Relaxed structures: AgMg(110) on Ta2C(0001) (anti-CdI2 structure)

The metal film is strained to fit the substrate, and the learned potential PET-MAD placed it. DFT then relaxed the substrate's upper half and the film's two nearest planes, with the rest of the film rigid.

The strained film alone (28 Ag and 28 Mg atoms), relaxed in r2SCAN+rVV10:
56
Lattice="-7.757 2.6871 0 -1.5514 -13.4356 0 0 0 27.8113" pbc="T T F"
Mg -7.595 -10.235 15.336
Mg -1.821 -10.237 15.328
Mg -3.821 -7.562 15.32
Mg -5.822 -4.885 15.326
Mg -7.825 -2.209 15.337
Mg -2.071 -2.2 15.34
Mg -4.063 0.489 15.341
Ag -2.717 -12.954 15.508
Ag -4.708 -10.242 15.525
Ag -0.949 -7.568 15.506
Ag -6.702 -7.543 15.528
Ag -2.946 -4.906 15.498
Ag -4.95 -2.188 15.508
Ag -6.945 0.509 15.503
Ag -6.605 -11.594 17.656
Mg -3.727 -11.596 17.707
Ag -8.604 -8.902 17.662
Mg -5.724 -8.908 17.716
Ag -2.84 -8.908 17.666
Mg -7.712 -6.22 17.715
Ag -4.825 -6.226 17.669
Mg -1.941 -6.224 17.713
Ag -6.814 -3.536 17.669
Mg -3.936 -3.539 17.702
Ag -1.058 -3.531 17.665
Mg -5.939 -0.843 17.701
Ag -3.057 -0.85 17.668
Mg -0.177 -0.842 17.707
Ag -2.726 -12.939 19.972
Mg -7.602 -10.252 19.972
Ag -4.72 -10.252 19.972
Mg -1.839 -10.252 19.972
Ag -6.715 -7.565 19.972
Mg -3.834 -7.565 19.972
Ag -0.953 -7.565 19.972
Mg -5.829 -4.878 19.972
Ag -2.947 -4.878 19.972
Mg -7.823 -2.191 19.972
Ag -4.942 -2.191 19.972
Mg -2.061 -2.191 19.972
Ag -6.937 0.496 19.972
Mg -4.056 0.496 19.972
Ag -6.604 -11.596 22.296
Mg -3.723 -11.596 22.296
Ag -8.599 -8.909 22.296
Mg -5.718 -8.909 22.296
Ag -2.837 -8.909 22.296
Mg -7.712 -6.222 22.296
Ag -4.831 -6.222 22.296
Mg -1.95 -6.222 22.296
Ag -6.826 -3.534 22.296
Mg -3.945 -3.534 22.296
Ag -1.064 -3.534 22.296
Mg -5.939 -0.847 22.296
Ag -3.058 -0.847 22.296
Mg -0.177 -0.847 22.296

The substrate's slab alone (26 C and 52 Ta atoms), relaxed in r2SCAN+rVV10:
78
Lattice="-7.757 2.6871 0 -1.5514 -13.4356 0 0 0 27.8113" pbc="T T F"
Ta -3.101 -12.541 5.5
Ta -7.756 -9.854 5.5
Ta -4.653 -9.854 5.5
Ta -1.55 -9.854 5.5
Ta -6.204 -7.166 5.5
Ta -3.101 -7.166 5.5
Ta -7.756 -4.479 5.5
Ta -4.653 -4.479 5.5
Ta -1.55 -4.479 5.5
Ta -6.204 -1.792 5.5
Ta -3.101 -1.792 5.5
Ta -7.756 0.895 5.5
Ta -4.653 0.895 5.5
C -6.205 -10.749 6.71
C -3.102 -10.749 6.71
C -7.756 -8.062 6.71
C -4.654 -8.062 6.71
C -1.551 -8.062 6.71
C -6.205 -5.375 6.71
C -3.102 -5.375 6.71
C -7.756 -2.688 6.71
C -4.653 -2.688 6.71
C -1.551 -2.688 6.71
C -6.205 0 6.71
C -3.102 0 6.71
C 0.001 0 6.71
Ta -4.654 -11.644 7.956
Ta -1.551 -11.644 7.956
Ta -6.206 -8.957 7.956
Ta -3.103 -8.957 7.956
Ta -7.757 -6.27 7.956
Ta -4.654 -6.27 7.956
Ta -1.551 -6.27 7.956
Ta -6.206 -3.583 7.956
Ta -3.103 -3.583 7.956
Ta -7.757 -0.896 7.956
Ta -4.654 -0.896 7.956
Ta -1.551 -0.896 7.956
Ta -6.206 1.791 7.956
Ta -3.095 -12.544 10.431
Ta -7.749 -9.857 10.431
Ta -4.646 -9.857 10.431
Ta -1.544 -9.857 10.431
Ta -6.198 -7.17 10.431
Ta -3.095 -7.17 10.431
Ta -7.749 -4.482 10.431
Ta -4.646 -4.482 10.431
Ta -1.544 -4.482 10.431
Ta -6.198 -1.795 10.431
Ta -3.095 -1.795 10.431
Ta -7.749 0.892 10.431
Ta -4.646 0.892 10.431
C -6.199 -10.751 11.674
C -3.097 -10.751 11.674
C -7.751 -8.064 11.674
C -4.648 -8.064 11.674
C -1.545 -8.064 11.674
C -6.199 -5.377 11.674
C -3.097 -5.377 11.674
C -7.751 -2.69 11.674
C -4.648 -2.69 11.674
C -1.545 -2.69 11.674
C -6.199 -0.003 11.674
C -3.097 -0.003 11.674
C -7.751 2.685 11.674
Ta -4.649 -11.646 12.885
Ta -1.546 -11.646 12.885
Ta -6.2 -8.959 12.885
Ta -3.097 -8.959 12.885
Ta -7.752 -6.272 12.885
Ta -4.649 -6.272 12.885
Ta -1.546 -6.272 12.885
Ta -6.2 -3.585 12.885
Ta -3.097 -3.585 12.885
Ta -7.752 -0.898 12.885
Ta -4.649 -0.898 12.885
Ta -1.546 -0.898 12.885
Ta -6.2 1.79 12.885

The strained film alone (28 Ag and 28 Mg atoms), relaxed in r2SCAN+rVV10:
56
Lattice="-7.757 2.6871 0 -1.5514 -13.4356 0 0 0 27.8113" pbc="T T F"
Mg -7.592 -9.802 14.91
Mg -1.83 -9.802 14.91
Mg -3.824 -7.115 14.91
Mg -5.819 -4.428 14.91
Mg -7.814 -1.741 14.91
Mg -2.051 -1.741 14.91
Mg -4.046 0.947 14.91
Ag -2.715 -12.488 15.156
Ag -4.709 -9.801 15.156
Ag -6.704 -7.114 15.156
Ag -0.942 -7.114 15.156
Ag -2.936 -4.427 15.156
Ag -4.931 -1.74 15.156
Ag -6.926 0.947 15.156
Ag -6.596 -11.145 17.26
Ag -8.591 -8.458 17.26
Ag -2.829 -8.458 17.26
Ag -4.823 -5.771 17.26
Ag -6.818 -3.084 17.26
Ag -1.056 -3.084 17.26
Ag -3.05 -0.397 17.26
Mg -3.715 -11.148 17.363
Mg -5.71 -8.461 17.363
Mg -7.705 -5.773 17.363
Mg -1.942 -5.773 17.363
Mg -3.937 -3.086 17.363
Mg -5.931 -0.399 17.363
Mg -0.169 -0.399 17.363
Ag -2.719 -12.491 19.624
Mg -7.595 -9.804 19.623
Ag -4.714 -9.804 19.624
Mg -1.832 -9.804 19.623
Ag -6.708 -7.117 19.624
Mg -3.827 -7.117 19.623
Ag -0.946 -7.117 19.624
Mg -5.822 -4.43 19.623
Ag -2.94 -4.43 19.624
Mg -7.816 -1.743 19.623
Ag -4.935 -1.743 19.624
Mg -2.054 -1.743 19.623
Ag -6.93 0.944 19.624
Mg -4.049 0.944 19.623
Ag -6.597 -11.148 21.948
Mg -3.716 -11.148 21.948
Ag -8.592 -8.461 21.948
Mg -5.711 -8.461 21.948
Ag -2.83 -8.461 21.948
Mg -7.705 -5.774 21.948
Ag -4.824 -5.774 21.948
Mg -1.943 -5.774 21.948
Ag -6.819 -3.087 21.948
Mg -3.938 -3.087 21.948
Ag -1.057 -3.087 21.948
Mg -5.932 -0.399 21.948
Ag -3.051 -0.399 21.948
Mg -0.17 -0.399 21.948
